Relaxed structures: P63mc BeO(10-10) on F-43m InAs(110)

7 cells of BeO(10-10) on 3 of InAs(110), with [0001] along [1-10]; the film is strained by −1.4% and −3.0% in the plane and +1.1% along its normal. The learned potential PET-MAD placed the film on the substrate, for up to three pairs of terminations. DFT then relaxed up to 6 Å on each side of the interface, with the rest of the substrate held and the rest of the film rigid, and the same atoms of each slab alone.

The interface (33 As, 98 Be, 33 In and 98 O atoms), relaxed in r2SCAN+rVV10:
262
Lattice="4.3047 0 0 0 18.2631 0 0 0 51.84" pbc="T T F"
As 2.158 1.722 6.547
As 2.158 7.81 6.547
As 2.158 13.897 6.547
In 0.003 0.433 7.279
In 0.003 6.521 7.279
In 0.003 12.609 7.279
In 2.162 3.034 8.858
In 2.162 9.122 8.858
In 2.162 15.209 8.858
As 0.009 4.554 8.981
As 0.009 10.642 8.981
As 0.009 16.73 8.981
In 0.003 0.021 11.133
As 2.156 1.553 11.074
In 0.003 6.109 11.133
As 2.156 7.641 11.074
In 0.003 12.197 11.133
As 2.156 13.728 11.074
In 2.152 3.044 13.25
As 0 4.566 13.25
In 2.152 9.132 13.25
As 0 10.653 13.25
In 2.152 15.219 13.25
As 0 16.741 13.25
In 0 0 15.403
As 2.152 1.522 15.403
In 0 6.088 15.403
As 2.152 7.61 15.403
In 0 12.175 15.403
As 2.152 13.697 15.403
In 2.152 3.044 17.555
As 0 4.566 17.555
In 2.152 9.132 17.555
As 0 10.653 17.555
In 2.152 15.219 17.555
As 0 16.741 17.555
In 0 0 19.707
As 2.152 1.522 19.707
In 0 6.088 19.707
As 2.152 7.61 19.707
In 0 12.175 19.707
As 2.152 13.697 19.707
In 2.152 3.044 21.86
As 0 4.566 21.86
In 2.152 9.132 21.86
As 0 10.653 21.86
In 2.152 15.219 21.86
As 0 16.741 21.86
As 2.149 13.648 23.933
In 4.301 0.015 24.026
As 2.147 1.562 24.043
As 2.147 7.546 23.963
In 4.301 12.169 23.992
In 4.3 6.014 24.076
In 2.135 9.18 25.994
As 4.289 10.665 26.133
In 2.137 15.148 26.056
As 4.291 16.623 26.091
In 2.134 3.032 26.257
As 4.287 4.595 26.342
In 4.281 6.59 28.118
In 0.007 12.397 28.119
In 0.022 18.239 28.155
As 2.183 1.381 28.285
As 2.138 8.016 28.304
As 2.168 13.809 28.279
O 0.137 11.787 30.391
O 0.136 17.044 30.36
Be 1.673 1.385 30.546
O 0.136 3.952 30.47
O 0.131 6.54 30.458
Be 1.66 9.112 30.511
O 0.134 9.15 30.502
O 0.131 14.387 30.529
Be 1.665 14.381 30.5
O 0.134 1.339 30.559
Be 1.614 3.931 30.71
Be 1.653 6.581 30.687
Be 1.639 11.785 30.712
Be 1.623 17.015 30.715
Be 3.901 10.444 31.146
Be 3.894 15.694 31.131
Be 3.9 0.063 31.23
Be 3.898 2.649 31.188
Be 3.903 5.224 31.194
O 2.271 5.258 31.226
Be 3.9 7.88 31.214
O 2.27 10.458 31.187
Be 3.899 13.112 31.215
O 2.266 15.705 31.216
O 2.271 0.043 31.261
O 2.272 2.664 31.298
O 2.272 7.854 31.319
O 2.27 13.074 31.283
O 0.115 0.026 32.819
Be 1.733 0.047 32.85
O 0.116 2.653 32.83
O 0.114 5.259 32.803
O 0.115 7.857 32.821
O 0.114 10.482 32.783
Be 1.732 10.462 32.826
O 0.115 13.074 32.812
Be 1.733 13.091 32.85
O 0.113 15.709 32.786
Be 1.731 15.687 32.828
Be 1.729 2.64 32.855
Be 1.73 5.256 32.863
Be 1.73 7.871 32.863
O 2.268 1.341 33.629
Be 3.9 1.345 33.603
Be 3.898 3.947 33.606
O 2.266 3.958 33.625
O 2.265 6.558 33.628
Be 3.897 6.559 33.608
O 2.268 9.176 33.622
Be 3.901 9.174 33.595
O 2.264 11.77 33.612
Be 3.897 11.775 33.6
O 2.268 14.392 33.617
Be 3.902 14.397 33.588
O 2.264 16.993 33.615
Be 3.896 16.992 33.604
O 0.113 1.342 35.161
Be 1.739 1.344 35.175
O 0.113 3.951 35.161
Be 1.739 3.953 35.175
O 0.113 6.56 35.161
Be 1.739 6.562 35.175
O 0.113 9.169 35.161
Be 1.739 9.171 35.175
O 0.113 11.778 35.161
Be 1.739 11.78 35.175
O 0.113 14.387 35.161
Be 1.739 14.389 35.175
O 0.113 16.996 35.161
Be 1.739 16.998 35.175
O 2.266 0.037 35.975
Be 3.891 0.039 35.961
O 2.266 2.647 35.975
Be 3.891 2.648 35.961
O 2.266 5.256 35.975
Be 3.891 5.257 35.961
O 2.266 7.865 35.975
Be 3.891 7.866 35.961
O 2.266 10.474 35.975
Be 3.891 10.475 35.961
O 2.266 13.083 35.975
Be 3.891 13.084 35.961
O 2.266 15.692 35.975
Be 3.891 15.693 35.961
O 0.113 0.037 37.514
Be 1.739 0.039 37.528
O 0.113 2.646 37.514
Be 1.739 2.648 37.528
O 0.113 5.255 37.514
Be 1.739 5.257 37.528
O 0.113 7.864 37.514
Be 1.739 7.866 37.528
O 0.113 10.473 37.514
Be 1.739 10.475 37.528
O 0.113 13.082 37.514
Be 1.739 13.084 37.528
O 0.113 15.691 37.514
Be 1.739 15.693 37.528
O 2.266 1.342 38.328
Be 3.891 1.344 38.314
O 2.266 3.951 38.328
Be 3.891 3.953 38.314
O 2.266 6.56 38.328
Be 3.891 6.562 38.314
O 2.266 9.169 38.328
Be 3.891 9.171 38.314
O 2.266 11.778 38.328
Be 3.891 11.78 38.314
O 2.266 14.387 38.328
Be 3.891 14.389 38.314
O 2.266 16.996 38.328
Be 3.891 16.998 38.314
O 0.113 1.342 39.867
Be 1.739 1.344 39.881
O 0.113 3.951 39.867
Be 1.739 3.953 39.881
O 0.113 6.56 39.867
Be 1.739 6.562 39.881
O 0.113 9.169 39.867
Be 1.739 9.171 39.881
O 0.113 11.778 39.867
Be 1.739 11.78 39.881
O 0.113 14.387 39.867
Be 1.739 14.389 39.881
O 0.113 16.996 39.867
Be 1.739 16.998 39.881
O 2.266 0.037 40.681
Be 3.891 0.039 40.667
O 2.266 2.647 40.681
Be 3.891 2.648 40.667
O 2.266 5.256 40.681
Be 3.891 5.257 40.667
O 2.266 7.865 40.681
Be 3.891 7.866 40.667
O 2.266 10.474 40.681
Be 3.891 10.475 40.667
O 2.266 13.083 40.681
Be 3.891 13.084 40.667
O 2.266 15.692 40.681
Be 3.891 15.693 40.667
O 0.118 0.039 42.216
Be 1.749 0.038 42.241
O 0.118 2.648 42.216
Be 1.749 2.647 42.241
O 0.118 5.257 42.216
Be 1.749 5.256 42.241
O 0.118 7.866 42.216
Be 1.749 7.865 42.241
O 0.118 10.475 42.216
Be 1.749 10.474 42.241
O 0.118 13.084 42.216
Be 1.749 13.084 42.241
O 0.118 15.693 42.216
Be 1.749 15.693 42.241
O 2.269 1.343 43.024
Be 3.878 1.344 42.972
O 2.269 3.952 43.024
Be 3.878 3.953 42.972
O 2.269 6.561 43.024
Be 3.878 6.562 42.972
O 2.269 9.17 43.024
Be 3.878 9.171 42.972
O 2.269 11.779 43.024
Be 3.878 11.78 42.972
O 2.269 14.388 43.024
Be 3.878 14.389 42.972
O 2.269 16.997 43.024
Be 3.878 16.998 42.972
O 0.119 1.343 44.584
O 0.119 3.952 44.584
O 0.119 6.561 44.584
O 0.119 9.17 44.584
O 0.119 11.779 44.584
O 0.119 14.388 44.584
O 0.119 16.997 44.584
Be 1.748 1.342 44.678
Be 1.748 3.951 44.678
Be 1.748 6.56 44.678
Be 1.748 9.169 44.678
Be 1.748 11.778 44.678
Be 1.748 14.387 44.678
Be 1.748 16.996 44.678
Be 3.751 0.039 45.104
Be 3.751 2.648 45.104
Be 3.751 5.257 45.104
Be 3.751 7.866 45.104
Be 3.751 10.475 45.104
Be 3.751 13.084 45.104
Be 3.751 15.693 45.104
O 2.282 0.037 45.357
O 2.282 2.646 45.357
O 2.282 5.255 45.357
O 2.282 7.864 45.357
O 2.282 10.473 45.357
O 2.282 13.082 45.357
O 2.282 15.691 45.357

The strained slab of P63mc BeO(10-10) alone (98 Be and 98 O atoms), relaxed in r2SCAN+rVV10:
196
Lattice="4.3047 0 0 0 18.2631 0 0 0 28" pbc="T T F"
O 0.122 1.326 6.554
O 0.122 3.935 6.554
O 0.122 6.544 6.554
O 0.122 9.153 6.554
O 0.122 11.762 6.554
O 0.122 14.371 6.554
O 0.122 16.98 6.554
Be 1.589 1.326 6.795
Be 1.589 3.935 6.795
Be 1.589 6.544 6.795
Be 1.589 9.153 6.795
Be 1.589 11.762 6.795
Be 1.589 14.371 6.795
Be 1.589 16.98 6.795
Be 3.891 0.021 7.226
Be 3.891 2.63 7.226
Be 3.891 5.239 7.226
Be 3.891 7.848 7.226
Be 3.891 10.457 7.226
Be 3.891 13.066 7.226
Be 3.891 15.675 7.226
O 2.258 0.021 7.32
O 2.258 2.63 7.32
O 2.258 5.239 7.32
O 2.258 7.848 7.319
O 2.258 10.457 7.32
O 2.258 13.066 7.319
O 2.258 15.675 7.319
O 0.109 0.021 8.891
Be 1.72 0.021 8.937
O 0.109 2.63 8.891
Be 1.72 2.63 8.937
O 0.109 5.239 8.891
Be 1.72 5.239 8.937
O 0.109 7.848 8.891
Be 1.721 7.848 8.938
O 0.109 10.457 8.891
Be 1.72 10.457 8.937
O 0.109 13.066 8.891
Be 1.72 13.066 8.938
O 0.109 15.675 8.891
Be 1.72 15.675 8.937
O 2.261 1.326 9.699
Be 3.896 1.325 9.674
O 2.261 3.935 9.699
Be 3.897 3.934 9.674
O 2.261 6.544 9.699
Be 3.896 6.544 9.674
O 2.261 9.153 9.699
Be 3.896 9.152 9.674
O 2.261 11.762 9.699
Be 3.896 11.762 9.674
O 2.261 14.371 9.699
Be 3.896 14.37 9.674
O 2.261 16.98 9.699
Be 3.897 16.98 9.674
O 0.107 1.324 11.24
O 0.107 3.934 11.24
O 0.107 6.543 11.24
O 0.107 9.152 11.24
O 0.107 11.761 11.24
O 0.107 14.37 11.24
O 0.107 16.979 11.24
Be 1.733 1.327 11.254
Be 1.733 3.936 11.254
Be 1.733 6.545 11.254
Be 1.733 9.154 11.254
Be 1.733 11.763 11.254
Be 1.733 14.372 11.254
Be 1.733 16.981 11.254
Be 3.885 0.022 12.04
Be 3.885 2.631 12.04
Be 3.885 5.24 12.04
Be 3.885 7.849 12.04
Be 3.885 10.458 12.04
Be 3.885 13.067 12.04
Be 3.885 15.676 12.04
O 2.26 0.02 12.054
O 2.26 2.629 12.054
O 2.26 5.238 12.054
O 2.26 7.847 12.054
O 2.26 10.456 12.054
O 2.26 13.065 12.054
O 2.26 15.674 12.054
O 0.107 0.02 13.593
Be 1.733 0.022 13.607
O 0.107 2.629 13.593
Be 1.733 2.631 13.607
O 0.107 5.238 13.593
Be 1.733 5.24 13.607
O 0.107 7.847 13.593
Be 1.733 7.849 13.607
O 0.107 10.456 13.593
Be 1.733 10.458 13.607
O 0.107 13.065 13.593
Be 1.733 13.067 13.607
O 0.107 15.674 13.593
Be 1.733 15.676 13.607
O 2.26 1.325 14.407
Be 3.885 1.326 14.393
O 2.26 3.934 14.407
Be 3.885 3.935 14.393
O 2.26 6.543 14.407
Be 3.885 6.544 14.393
O 2.26 9.152 14.407
Be 3.885 9.153 14.393
O 2.26 11.761 14.407
Be 3.885 11.762 14.393
O 2.26 14.37 14.407
Be 3.885 14.371 14.393
O 2.26 16.979 14.407
Be 3.885 16.98 14.393
O 0.107 1.324 15.946
O 0.107 3.934 15.946
O 0.107 6.543 15.946
O 0.107 9.152 15.946
O 0.107 11.761 15.946
O 0.107 14.37 15.946
O 0.107 16.979 15.946
Be 1.733 1.327 15.96
Be 1.733 3.936 15.96
Be 1.733 6.545 15.96
Be 1.733 9.154 15.96
Be 1.733 11.763 15.96
Be 1.733 14.372 15.96
Be 1.733 16.981 15.96
Be 3.885 0.022 16.746
Be 3.885 2.631 16.746
Be 3.885 5.24 16.746
Be 3.885 7.849 16.746
Be 3.885 10.458 16.746
Be 3.885 13.067 16.746
Be 3.885 15.676 16.746
O 2.26 0.02 16.76
O 2.26 2.629 16.76
O 2.26 5.238 16.76
O 2.26 7.847 16.76
O 2.26 10.456 16.76
O 2.26 13.065 16.76
O 2.26 15.674 16.76
O 0.112 0.022 18.295
Be 1.743 0.021 18.32
O 0.112 2.631 18.295
Be 1.743 2.63 18.32
O 0.112 5.24 18.295
Be 1.743 5.239 18.32
O 0.112 7.849 18.295
Be 1.743 7.848 18.32
O 0.112 10.458 18.295
Be 1.743 10.457 18.32
O 0.112 13.067 18.295
Be 1.743 13.066 18.32
O 0.112 15.676 18.295
Be 1.743 15.675 18.32
O 2.263 1.326 19.103
Be 3.872 1.327 19.051
O 2.263 3.935 19.103
Be 3.872 3.936 19.051
O 2.263 6.544 19.103
Be 3.872 6.545 19.051
O 2.263 9.153 19.103
Be 3.872 9.154 19.051
O 2.263 11.762 19.103
Be 3.872 11.763 19.051
O 2.263 14.371 19.103
Be 3.872 14.372 19.051
O 2.263 16.98 19.103
Be 3.872 16.981 19.051
O 0.113 1.326 20.664
O 0.113 3.935 20.664
O 0.113 6.544 20.664
O 0.113 9.153 20.664
O 0.113 11.762 20.664
O 0.113 14.371 20.664
O 0.113 16.98 20.664
Be 1.742 1.325 20.757
Be 1.742 3.934 20.757
Be 1.742 6.543 20.757
Be 1.742 9.152 20.757
Be 1.742 11.761 20.757
Be 1.742 14.37 20.757
Be 1.742 16.979 20.757
Be 3.745 0.022 21.183
Be 3.745 2.631 21.183
Be 3.745 5.24 21.183
Be 3.745 7.849 21.183
Be 3.745 10.458 21.183
Be 3.745 13.067 21.183
Be 3.745 15.676 21.183
O 2.276 0.02 21.436
O 2.276 2.629 21.436
O 2.276 5.238 21.436
O 2.276 7.847 21.436
O 2.276 10.456 21.436
O 2.276 13.065 21.436
O 2.276 15.674 21.436
